Relaxed crystal structures

Ta2CS2 (P63mc), relaxed in r2SCAN+rVV10:
{"group": "P6_3mc", "cell": {"a": 3.276, "c": 17.186}, "sites": [["C", "2b", "1/3", "2/3", 0.25], ["Ta", "2b", "2/3", "1/3", 0.3186], ["Ta", "2a", 0, 0, 0.1813], ["S", "2a", 0, 0, 0.412], ["S", "2b", "2/3", "1/3", 0.0879]]}

Ta2CS2 (P-3c1), relaxed in r2SCAN+rVV10:
{"group": "P-3c1", "cell": {"a": 8.664, "c": 17.675}, "sites": [["C", "2b", 0, 0, 0], ["C", "12g", 0.1427, 0.4284, -0.0001], ["Ta", "4d", "1/3", "2/3", 0.0666], ["Ta", "12g", 0.1904, 0.2387, 0.0667], ["Ta", "12g", 0.4767, 0.0954, 0.0668], ["S", "4d", "2/3", "1/3", 0.1581], ["S", "12g", 0.8101, 0.7614, 0.1573], ["S", "12g", 0.5235, 0.9041, 0.1579]]}

TiWCS2 (P3m1), relaxed in r2SCAN+rVV10:
{"group": "P3m1", "cell": {"a": 3.135, "c": 8.633}, "sites": [["W", "1a", 0, 0, 0], ["Ti", "1b", "1/3", "2/3", 0.2818], ["C", "1c", "2/3", "1/3", 0.1418], ["S", "1a", 0, 0, 0.4612], ["S", "1c", "2/3", "1/3", 0.8139]]}

Ta2CS2 (P321), relaxed in r2SCAN+rVV10:
{"group": "P321", "cell": {"a": 8.606, "c": 17.799}, "sites": [["Ta", "2c", 0, 0, 0.3159], ["Ta", "6g", 0.1426, 0.4288, 0.3159], ["Ta", "6g", 0.8572, 0.5714, 0.316], ["Ta", "2d", "1/3", "2/3", 0.1818], ["Ta", "6g", 0.1903, 0.2384, 0.1818], ["Ta", "6g", 0.4766, 0.0954, 0.1816], ["C", "2d", "2/3", "1/3", 0.2526], ["C", "6g", 0.8095, 0.7616, 0.2526], ["C", "6g", 0.5241, 0.9047, 0.2526], ["S", "2d", "2/3", "1/3", 0.0906], ["S", "6g", 0.8102, 0.7613, 0.0913], ["S", "6g", 0.5236, 0.9041, 0.0908], ["S", "2d", "1/3", "2/3", 0.4072], ["S", "6g", 0.1899, 0.2386, 0.4067], ["S", "6g", 0.4762, 0.0955, 0.4072]]}

Ta2CSeS (P321), relaxed in r2SCAN+rVV10:
{"group": "P321", "cell": {"a": 8.675, "c": 18.247}, "sites": [["Ta", "2c", 0, 0, 0.3212], ["Ta", "6g", 0.1426, 0.4288, 0.3213], ["Ta", "6g", 0.8572, 0.5714, 0.3214], ["Ta", "2d", "1/3", "2/3", 0.192], ["Ta", "6g", 0.1903, 0.2384, 0.192], ["Ta", "6g", 0.4765, 0.0954, 0.1919], ["C", "2d", "2/3", "1/3", 0.2593], ["C", "6g", 0.8095, 0.7616, 0.2594], ["C", "6g", 0.5241, 0.9047, 0.2593], ["Se", "2d", "2/3", "1/3", 0.0941], ["Se", "6g", 0.8101, 0.7614, 0.0948], ["Se", "6g", 0.5235, 0.9041, 0.0943], ["S", "2d", "1/3", "2/3", 0.4097], ["S", "6g", 0.1899, 0.2386, 0.4092], ["S", "6g", 0.4763, 0.0955, 0.4097]]}

Ta2CSeS (P321), relaxed in optB88-vdW:
{"group": "P321", "cell": {"a": 8.727, "c": 18.313}, "sites": [["Ta", "2c", 0, 0, 0.306], ["Ta", "6g", 0.1426, 0.4288, 0.3061], ["Ta", "6g", 0.8572, 0.5714, 0.3062], ["Ta", "2d", "1/3", "2/3", 0.1764], ["Ta", "6g", 0.1903, 0.2384, 0.1764], ["Ta", "6g", 0.4766, 0.0954, 0.1763], ["C", "2d", "2/3", "1/3", 0.2456], ["C", "6g", 0.8095, 0.7616, 0.2457], ["C", "6g", 0.5241, 0.9047, 0.2456], ["S", "2d", "2/3", "1/3", 0.0875], ["S", "6g", 0.8101, 0.7613, 0.0883], ["S", "6g", 0.5236, 0.9041, 0.0878], ["Se", "2d", "1/3", "2/3", 0.4048], ["Se", "6g", 0.19, 0.2385, 0.4043], ["Se", "6g", 0.4762, 0.0955, 0.4048]]}

Ta2CSeS (P3m1), relaxed in r2SCAN+rVV10:
{"group": "P3m1", "cell": {"a": 3.28, "c": 8.846}, "sites": [["Ta", "1a", 0, 0, 0], ["Ta", "1b", "1/3", "2/3", 0.2666], ["C", "1c", "2/3", "1/3", 0.1389], ["S", "1a", 0, 0, 0.4484], ["Se", "1c", "2/3", "1/3", 0.7989]]}

Ta2CSeS (P63mc), relaxed in r2SCAN+rVV10:
{"group": "P6_3mc", "cell": {"a": 3.244, "c": 17.991}, "sites": [["C", "2b", "1/3", "2/3", 0.25], ["Ta", "2b", "2/3", "1/3", 0.3188], ["Ta", "2a", 0, 0, 0.1833], ["S", "2b", "1/3", "2/3", 0.4094], ["Se", "2b", "1/3", "2/3", 0.0833]]}
